Relaxed point defects in KAlP2 (P212121)

Each is one defect in a periodic cell, named by the atoms that it adds and removes. Nearby atoms may have rearranged, and its site needn't be the most stable one. Unless it was free, the lattice is the bulk crystal's, which may come from another functional.

P in place of one K atom (Al16K15P33, charge -3, atomic moments summing to 0.5 μB), loosely relaxed in r2SCAN:
64
Lattice="10.5315 0 0 5.2657 -10.5268 0 0 0 -14.5225" pbc="T T T"
Al 11.092 -2.441 -14.482
Al 11.049 -7.768 -14.37
Al 3.074 -5.428 -14.402
Al 2.896 -0.043 -14.407
P 2.632 -2.158 -13.435
P 9.274 -3.481 -13.289
P 7.702 -1.921 -13.318
P 9.149 -8.729 -13.244
P 7.604 -7.116 -13.223
P 4.192 -3.685 -13.24
P 15.029 -9.28 -13.046
P 12.581 -6.871 -12.927
P 0.804 -0.3 -12.784
K 12.031 -9.719 -11.688
K 6.693 -4.297 -11.372
K 11.882 -4.24 -11.383
K 3.523 -0.92 -10.82
K 4.237 -7.215 -10.582
K 9.406 -1.456 -10.513
K 9.211 -7.121 -10.394
P 6.518 -0.758 -8.557
P 13.36 -9.698 -8.54
P 6.595 -6.002 -8.468
P 11.825 -6.002 -8.473
P 2.879 -4.432 -8.527
P 8.175 -4.433 -8.514
P 8.132 -9.679 -8.377
P 1.319 -0.737 -8.364
Al 7.339 -2.597 -7.264
Al 9.99 -10.5 -7.173
Al 15.201 -10.455 -7.228
Al 12.595 -7.868 -7.237
Al 7.341 -7.844 -7.165
Al 4.715 -5.196 -7.234
Al 9.986 -5.213 -7.19
Al 2.115 -2.624 -7.196
P 3.893 -7.035 -5.965
P 9.161 -1.794 -5.959
P 10.795 -8.651 -5.878
P 5.45 -8.612 -5.946
P 9.209 -7.071 -5.885
P 5.55 -3.405 -5.905
P 10.754 -3.359 -5.92
P 3.969 -1.844 -5.883
K 1.338 -0.695 -4.388
K 6.522 -6.116 -4.152
K 11.859 -5.97 -4.186
K 6.58 -0.831 -4.023
K 14.391 -8.653 -3.037
K 9.231 -3.465 -2.991
K 9.324 -8.695 -2.873
K 3.89 -3.336 -2.822
P 6.603 -9.752 -1.557
P 10.302 -0.806 -1.588
P 10.299 -6.06 -1.363
P 4.944 -6.178 -1.28
P 6.557 -4.614 -1.339
P 11.839 -4.465 -1.263
P 11.888 -9.705 -1.086
P 5.033 -0.747 -1.14
Al 5.845 -8.036 -0.012
Al 8.451 -5.345 -0.033
Al 5.87 -2.704 -0.038
Al 8.591 -0.107 -0.047

P in place of one Al atom (Al15K16P33, charge +2), relaxed in r2SCAN:
64
Lattice="10.5315 0 0 5.2657 -10.5268 0 0 0 -14.5225" pbc="T T T"
Al 3.225 -5.269 -14.454
Al 5.835 -2.62 -14.516
Al 11.161 -2.604 -14.515
Al 3.252 -0.024 -14.443
P 14.645 -8.654 -13.345
P 9.229 -8.604 -13.267
P 7.589 -7.131 -13.331
P 9.269 -3.425 -13.306
P 7.713 -1.834 -13.272
P 13.018 -7.171 -13.228
P 4.017 -3.413 -13.209
P 2.432 -1.844 -13.177
K 6.6 -9.766 -11.396
K 11.757 -9.798 -11.428
K 11.846 -4.483 -11.428
K 6.604 -4.437 -11.428
K 3.932 -7.116 -10.226
K 9.191 -7.137 -10.19
K 3.927 -1.91 -10.184
K 9.204 -1.885 -10.247
P 8.118 -9.751 -8.568
P 13.387 -9.742 -8.6
P 2.844 -4.486 -8.567
P 8.125 -4.478 -8.572
P 11.807 -6.056 -8.536
P 6.551 -6.05 -8.547
P 1.278 -0.793 -8.525
P 6.553 -0.791 -8.543
Al 9.967 -10.497 -7.27
Al 15.218 -10.492 -7.272
Al 7.329 -7.916 -7.275
Al 12.596 -7.921 -7.279
Al 4.695 -5.231 -7.271
Al 9.96 -5.229 -7.258
Al 2.057 -2.661 -7.265
Al 7.333 -2.651 -7.27
P 5.488 -8.662 -5.975
P 10.759 -8.669 -5.973
P 3.911 -7.094 -6.003
P 9.178 -7.103 -6.005
P 5.492 -3.406 -5.973
P 10.746 -3.395 -5.957
P 3.915 -1.838 -6.015
P 9.168 -1.822 -5.988
K 1.311 -0.733 -4.362
K 6.571 -6.02 -4.326
K 11.82 -6.007 -4.327
K 6.527 -0.763 -4.312
K 14.422 -8.719 -3.169
K 9.251 -8.643 -3.102
K 3.925 -3.375 -3.135
K 9.237 -3.382 -3.085
P 11.882 -9.754 -1.286
P 10.369 -6.032 -1.326
P 6.585 -4.53 -1.285
P 11.952 -4.474 -1.265
P 5.028 -0.785 -1.297
P 10.408 -0.721 -1.309
P 6.622 -9.621 -1.192
P 5.107 -6.159 -1.223
Al 8.507 -5.257 -0.077
Al 8.493 -0.041 -0.072
P 5.852 -7.888 -0.012
Al 11.139 -7.869 -0.049

P in place of one Al atom (Al15K16P33, charge -2), loosely relaxed in r2SCAN:
64
Lattice="10.5315 0 0 5.2657 -10.5268 0 0 0 -14.5225" pbc="T T T"
Al 11.131 -7.936 -14.496
Al 5.891 -2.692 -14.446
Al 11.069 -2.707 -14.449
Al 3.37 -0.183 -14.399
Al 8.512 -0.086 -14.304
P 7.64 -7.43 -13.506
P 12.991 -7.132 -13.304
P 9.236 -3.608 -13.197
P 2.426 -1.968 -13.156
P 9.348 -8.8 -13.142
P 14.48 -8.754 -13.081
P 4.036 -3.503 -13.093
P 7.704 -1.986 -13.063
K 6.524 -9.82 -11.653
K 6.584 -4.74 -11.649
K 11.908 -4.595 -11.564
K 11.903 -9.802 -11.491
K 9.151 -7.089 -10.359
K 3.873 -7.129 -10.33
K 9.198 -1.881 -10.276
K 3.934 -1.847 -10.288
P 8.067 -9.699 -8.595
P 13.338 -9.717 -8.564
P 6.495 -6.023 -8.557
P 8.067 -4.453 -8.575
P 2.8 -4.442 -8.573
P 11.76 -6.016 -8.55
P 6.506 -0.758 -8.531
P 1.235 -0.748 -8.549
Al 9.916 -10.453 -7.286
Al 15.178 -10.465 -7.274
Al 7.276 -7.882 -7.274
Al 12.56 -7.875 -7.287
Al 4.647 -5.201 -7.262
Al 9.91 -5.22 -7.258
Al 2.012 -2.611 -7.276
Al 7.257 -2.632 -7.272
P 5.432 -8.632 -5.978
P 10.722 -8.633 -6
P 3.865 -7.071 -6.03
P 9.13 -7.077 -5.996
P 5.428 -3.367 -5.952
P 10.718 -3.389 -5.961
P 3.859 -1.777 -6.031
P 9.128 -1.829 -6.027
K 1.017 -0.626 -4.281
K 6.641 -0.755 -4.161
K 6.53 -6.072 -4.128
K 11.97 -6.019 -4.15
K 9.391 -8.766 -3.057
K 9.248 -3.424 -2.952
K 3.353 -2.777 -2.988
K 14.604 -8.284 -1.976
P 4.727 -5.258 -1.829
P 6.94 -10.03 -1.369
P 10.304 -6.155 -1.336
P 6.661 -4.415 -1.26
P 11.965 -9.832 -1.173
P 11.818 -4.543 -1.211
P 5.164 -0.873 -1.239
P 10.319 -0.844 -1.164
P 7.023 -7.919 -1.059
Al 8.43 -5.449 -0.067
Al 3.266 -5.242 -0.054

P in place of one Al atom (Al15K16P33, charge +1, atomic moments summing to 0.4 μB), relaxed in r2SCAN:
64
Lattice="10.5315 0 0 5.2657 -10.5268 0 0 0 -14.5225" pbc="T T T"
Al 5.848 -2.64 -14.518
P 5.926 -8.007 -14.422
Al 3.194 -5.32 -14.411
P 9.238 -8.668 -13.264
P 14.561 -8.564 -13.289
P 7.679 -7.118 -13.329
P 9.293 -3.427 -13.316
P 7.727 -1.848 -13.285
P 4.013 -3.422 -13.223
P 2.445 -1.836 -13.213
P 12.825 -7.104 -13.137
K 11.795 -9.8 -11.48
K 6.582 -9.742 -11.456
K 6.628 -4.491 -11.504
K 11.832 -4.427 -11.417
K 3.902 -7.093 -10.268
K 9.214 -7.129 -10.263
K 9.183 -1.86 -10.292
K 3.926 -1.893 -10.234
P 8.11 -9.748 -8.582
P 13.376 -9.735 -8.596
P 6.543 -6.047 -8.563
P 2.846 -4.478 -8.553
P 8.115 -4.472 -8.59
P 11.802 -6.043 -8.522
P 1.27 -0.794 -8.54
P 6.543 -0.786 -8.548
Al 9.953 -10.499 -7.275
Al 15.212 -10.493 -7.279
Al 7.321 -7.912 -7.289
Al 12.592 -7.912 -7.277
Al 4.699 -5.235 -7.265
Al 9.945 -5.224 -7.264
Al 2.052 -2.652 -7.263
Al 7.325 -2.648 -7.278
P 5.486 -8.667 -5.985
P 10.746 -8.664 -5.985
P 3.911 -7.097 -5.997
P 9.163 -7.098 -6.013
P 5.496 -3.409 -5.965
P 10.733 -3.391 -5.962
P 3.914 -1.841 -6.005
P 9.158 -1.819 -5.994
K 11.822 -5.994 -4.335
K 1.301 -0.745 -4.34
K 6.54 -0.739 -4.292
K 6.558 -6.065 -4.24
K 14.459 -8.698 -3.103
K 9.289 -8.648 -3.088
K 3.971 -3.382 -3.078
K 9.225 -3.349 -3.037
P 6.667 -9.641 -1.355
P 10.369 -6.028 -1.387
P 11.902 -9.736 -1.261
P 11.969 -4.484 -1.291
P 5.076 -0.795 -1.309
P 10.405 -0.707 -1.279
P 6.571 -4.586 -1.245
P 5.117 -6.247 -1.098
Al 8.541 -5.273 -0.077
Al 13.788 -10.504 -0.005
Al 11.089 -7.852 -0.03
Al 11.176 -2.606 -0.016
Al 3.241 -0.023 -0.004

P in place of one Al atom (Al15K16P33, charge -1, atomic moments summing to 0.5 μB), loosely relaxed in r2SCAN:
64
Lattice="10.5315 0 0 5.2657 -10.5268 0 0 0 -14.5225" pbc="T T T"
Al 3.219 -5.288 -14.454
Al 5.847 -2.631 -14.471
Al 11.103 -2.604 -14.478
Al 3.292 -0.067 -14.468
Al 13.736 -10.486 -14.363
P 7.604 -7.243 -13.493
P 9.267 -8.666 -13.235
P 14.454 -8.647 -13.152
P 12.871 -7.093 -13.186
P 9.253 -3.474 -13.217
P 3.997 -3.425 -13.161
P 2.423 -1.858 -13.161
P 7.677 -1.902 -13.153
K 6.501 -9.728 -11.638
K 6.574 -4.631 -11.605
K 11.858 -9.747 -11.495
K 11.867 -4.489 -11.486
K 3.861 -7.142 -10.306
K 9.172 -7.125 -10.307
K 3.916 -1.861 -10.263
K 9.146 -1.839 -10.295
P 8.058 -9.746 -8.575
P 8.065 -4.483 -8.579
P 13.346 -9.742 -8.532
P 6.496 -6.064 -8.545
P 11.771 -6.053 -8.513
P 2.815 -4.485 -8.54
P 1.224 -0.795 -8.533
P 6.506 -0.783 -8.511
Al 9.903 -10.506 -7.256
Al 7.274 -7.924 -7.256
Al 9.904 -5.246 -7.258
Al 2.016 -2.651 -7.255
Al 7.274 -2.662 -7.259
Al 15.184 -10.508 -7.233
Al 12.561 -7.911 -7.244
Al 4.655 -5.256 -7.236
P 10.707 -8.673 -5.979
P 3.872 -7.112 -5.952
P 9.127 -7.108 -5.996
P 10.704 -3.421 -5.96
P 9.124 -1.855 -5.983
P 3.868 -1.846 -5.979
P 5.449 -8.683 -5.924
P 5.448 -3.42 -5.943
K 11.824 -6.013 -4.228
K 1.226 -0.811 -4.225
K 6.559 -0.748 -4.216
K 6.58 -6.071 -4.136
K 9.331 -8.684 -3.048
K 3.968 -3.381 -2.992
K 9.23 -3.345 -2.961
K 14.578 -8.6 -2.77
P 6.819 -9.858 -1.394
P 10.349 -6.017 -1.361
P 5.053 -6.001 -1.272
P 6.606 -4.436 -1.282
P 5.096 -0.807 -1.279
P 11.917 -9.749 -1.236
P 11.912 -4.436 -1.246
P 10.288 -0.752 -1.172
P 6.935 -7.737 -1.037
Al 8.494 -5.289 -0.062
Al 11.104 -7.85 -0.015
